Relaxed surfaces of BaYCu2O5 (P4/mmm)

Miller indices refer to the conventional cell with roughly a = 3.9 Å, c = 7.5 Å. A slab's termination, or an adsorbate's site, needn't be the most stable one. Unless it was free, the lattice is the bulk crystal's, which may come from another functional.

A (001) slab (4 Ba, 8 Cu, 20 O and 4 Y atoms), relaxed in r2SCAN with the first 14 atoms held:
36
Lattice="5.4584 0 0 0 5.4584 0 0 0 28.7419" pbc="T T F"
Y 0 0 11.637
Y 2.729 2.729 11.637
O 1.365 1.365 13.048
O 4.094 1.365 13.048
O 1.365 4.094 13.048
O 4.094 4.094 13.048
Cu 2.729 0 13.369
Cu 0 2.729 13.369
Ba 0 0 15.373
O 2.729 0 15.373
O 0 2.729 15.373
Ba 2.729 2.729 15.373
Cu 2.729 0 17.377
Cu 0 2.729 17.377
O 2.729 0 7.831
O 0 2.729 7.831
Ba 0 0 8.012
Ba 2.729 2.729 8.012
Cu 2.729 0 9.857
Cu 0 2.729 9.857
O 1.365 1.365 10.198
O 4.094 1.365 10.198
O 1.365 4.094 10.198
O 4.094 4.094 10.198
O 1.365 1.365 17.664
O 4.094 1.365 17.664
O 1.365 4.094 17.664
O 4.094 4.094 17.664
Y 0 0 19.183
Y 2.729 2.729 19.183
O 1.365 1.365 20.463
O 4.094 1.365 20.463
O 1.365 4.094 20.463
O 4.094 4.094 20.463
Cu 2.729 0 20.773
Cu 0 2.729 20.773

A (102) slab (8 Ba, 16 Cu, 40 O and 8 Y atoms), relaxed in r2SCAN:
72
Lattice="7.7194 0 0 3.8597 10.7441 0 0 0 26.5384" pbc="T T F"
O 5.79 6.444 7.969
O 5.79 9.882 8.401
O 9.649 9.713 8.487
Cu 5.79 8.089 8.604
O 3.863 2.1 8.89
O 7.716 2.1 8.89
Cu 1.93 2.352 9.198
Cu 5.79 2.351 9.186
Ba 3.919 5.331 9.273
Ba 7.66 5.331 9.273
Y 3.857 10.537 9.331
Y 7.722 10.537 9.331
O 3.805 8.158 9.542
O 7.774 8.158 9.542
Cu 9.649 8.176 9.471
O 5.79 3.868 10.32
O 1.93 3.861 10.363
O 1.93 0.849 10.479
O 5.79 0.859 10.487
O 9.649 6.81 10.786
O 5.79 6.75 11.008
O 3.863 10.122 11.617
O 7.716 10.122 11.617
Ba 3.869 2.444 11.889
Ba 7.71 2.444 11.889
Y 3.898 7.772 11.906
Y 7.681 7.772 11.906
Cu 9.649 10.336 11.876
Cu 5.79 10.378 11.89
Cu 1.93 5.197 11.996
Cu 5.79 5.269 12.11
O 3.869 5.414 12.232
O 7.71 5.414 12.232
O 9.649 8.712 12.938
O 5.79 8.775 12.975
O 5.79 1.016 13.273
O 1.93 1.059 13.267
O 5.79 4.044 13.565
O 1.93 4.107 13.603
O 3.869 7.406 14.308
O 7.71 7.406 14.308
Cu 5.79 7.551 14.431
Cu 9.649 7.622 14.544
Cu 5.79 2.442 14.65
Y 3.898 5.047 14.634
Y 7.681 5.047 14.634
Cu 1.93 2.483 14.665
Ba 3.869 10.376 14.652
Ba 7.71 10.376 14.652
O 3.863 2.697 14.923
O 7.716 2.697 14.923
O 5.79 6.07 15.533
O 9.649 6.01 15.755
O 1.93 1.216 16.053
O 5.79 1.226 16.061
O 5.79 8.951 16.219
O 9.649 8.959 16.178
O 3.805 4.662 16.998
O 7.774 4.662 16.998
Cu 1.93 4.643 17.069
Y 3.857 2.282 17.21
Y 7.722 2.282 17.21
Ba 3.918 7.488 17.267
Ba 7.661 7.488 17.267
Cu 9.649 10.467 17.343
Cu 5.79 10.468 17.354
O 3.863 10.718 17.65
O 7.716 10.718 17.65
Cu 5.79 4.731 17.936
O 5.79 2.937 18.139
O 1.93 3.106 18.054
O 5.79 6.376 18.571

A (112) slab (10 Ba, 20 Cu, 50 O and 10 Y atoms), relaxed in r2SCAN:
90
Lattice="5.4584 0 0 0 18.5085 0 0 0 26.9799" pbc="T T F"
Cu 2.729 4.161 8.418
Cu 2.729 13.416 8.418
O 1.375 2.921 8.588
O 4.084 2.921 8.588
O 1.375 12.176 8.588
O 4.084 12.176 8.588
O 2.729 5.886 8.876
O 2.729 15.14 8.876
Ba 0 6.353 8.966
Ba 0 15.607 8.966
Y 2.729 1.259 9.311
Y 2.729 10.514 9.311
O 1.41 8.662 9.491
O 4.048 8.662 9.491
O 1.41 17.916 9.491
O 4.048 17.916 9.491
Cu 0 2.803 9.902
Cu 0 12.058 9.902
Cu 2.729 7.728 10.364
Cu 2.729 16.982 10.364
O 0 4.474 11
O 0 13.729 11
O 1.366 1.781 11.074
O 4.092 1.781 11.074
O 1.366 11.036 11.074
O 4.092 11.036 11.074
Y 0 9.098 11.284
Y 0 18.352 11.284
Ba 2.729 4.463 11.367
Ba 2.729 13.717 11.367
O 1.388 7.117 11.555
O 4.071 7.117 11.555
O 1.388 16.371 11.555
O 4.071 16.371 11.555
Cu 2.729 1.191 12.34
Cu 2.729 10.445 12.34
Cu 0 6.011 12.406
Cu 0 15.265 12.405
O 1.358 0.151 13.277
O 4.101 0.151 13.277
O 1.358 9.406 13.277
O 4.101 9.406 13.277
Ba 0 2.815 13.49
O 2.729 2.815 13.49
Y 2.729 7.442 13.49
Ba 0 12.069 13.49
O 2.729 12.069 13.49
Y 2.729 16.696 13.49
O 1.358 5.479 13.702
O 4.101 5.479 13.702
O 1.358 14.733 13.702
O 4.101 14.733 13.702
Cu 2.729 4.439 14.64
Cu 0 8.874 14.574
Cu 2.729 13.693 14.64
Cu 0 18.128 14.574
O 1.388 7.767 15.425
O 4.071 7.767 15.425
O 1.388 17.022 15.425
O 4.071 17.022 15.425
Ba 2.729 1.167 15.613
Ba 2.729 10.422 15.613
Y 0 5.786 15.696
Y 0 15.041 15.696
O 1.366 3.849 15.906
O 4.092 3.849 15.906
O 1.366 13.103 15.906
O 4.092 13.103 15.906
O 0 1.156 15.98
O 0 10.41 15.98
Cu 2.729 7.156 16.615
Cu 2.729 16.411 16.615
Cu 0 2.827 17.078
Cu 0 12.081 17.078
O 1.41 6.223 17.489
O 4.048 6.223 17.489
O 1.41 15.477 17.489
O 4.048 15.477 17.489
Y 2.729 4.371 17.669
Y 2.729 13.625 17.669
Ba 0 8.532 18.014
Ba 0 17.786 18.014
O 2.729 8.999 18.104
O 2.729 18.253 18.104
O 1.375 2.709 18.392
O 4.084 2.709 18.392
O 1.375 11.963 18.392
O 4.084 11.963 18.392
Cu 2.729 1.469 18.562
Cu 2.729 10.723 18.562

A (101) slab (8 Ba, 16 Cu, 40 O and 8 Y atoms, net moment 0.9 μB), relaxed in r2SCAN:
72
Lattice="7.7194 0 0 0 8.4109 0 0 0 29.5172" pbc="T T F"
Ba 7.69 6.766 8.082
O 0 3.608 8.522
O 3.861 3.485 8.553
Cu 1.969 3.946 8.79
Cu 5.755 3.935 8.78
O 1.839 0.402 9.017
O 5.872 0.383 9.037
O 1.803 5.72 9.492
O 5.908 5.679 9.47
Y 3.846 1.451 9.658
Y 0.009 1.604 9.745
O 1.943 2.844 10.394
O 5.779 2.839 10.401
Cu 1.951 7.54 10.457
Cu 5.781 7.619 10.53
O 3.883 7.797 10.71
O 7.695 7.771 10.663
Ba 3.869 4.943 11.181
Ba 7.716 4.878 11.358
O 0.003 1.899 12.017
O 3.859 1.862 11.969
Cu 1.951 2.192 12.172
Cu 5.771 2.179 12.168
O 1.934 6.928 12.363
O 5.789 6.934 12.353
O 1.966 3.99 13.047
O 5.755 3.988 13.048
Y 0.007 8.153 13.039
Y 3.857 8.16 13.048
O 1.936 1.01 13.707
O 5.786 1.006 13.706
Cu 1.94 5.76 13.942
Cu 5.782 5.75 13.942
O 7.718 6.029 14.08
O 3.864 6.069 14.124
Ba 0.001 3.087 14.763
Ba 3.86 3.108 14.754
O 0.004 0.126 15.393
O 3.858 0.165 15.437
Cu 1.922 0.445 15.575
Cu 5.8 0.435 15.576
O 1.927 5.189 15.811
O 5.796 5.185 15.81
O 1.895 2.207 16.469
O 5.826 2.205 16.47
Y 7.716 6.446 16.469
Y 3.867 6.453 16.478
O 1.929 7.672 17.165
O 5.794 7.678 17.155
Cu 1.911 4.016 17.349
Cu 5.81 4.003 17.346
O 0 4.333 17.548
O 3.862 4.296 17.5
Ba 3.857 1.317 18.159
Ba 0.01 1.252 18.337
O 0.024 6.809 18.808
O 3.835 6.834 18.854
Cu 1.921 6.987 18.987
O 1.92 3.356 19.116
O 5.802 3.351 19.124
Cu 5.811 7.065 19.06
Y 3.868 4.591 19.772
Y 7.706 4.744 19.86
O 2.048 0.515 20.048
O 5.663 0.475 20.025
O 2.012 5.812 20.48
O 5.699 5.793 20.5
Cu 5.829 2.249 20.727
Cu 1.895 2.26 20.737
O 3.86 2.587 20.995
O 0.001 2.71 20.964
Ba 3.831 7.84 21.436
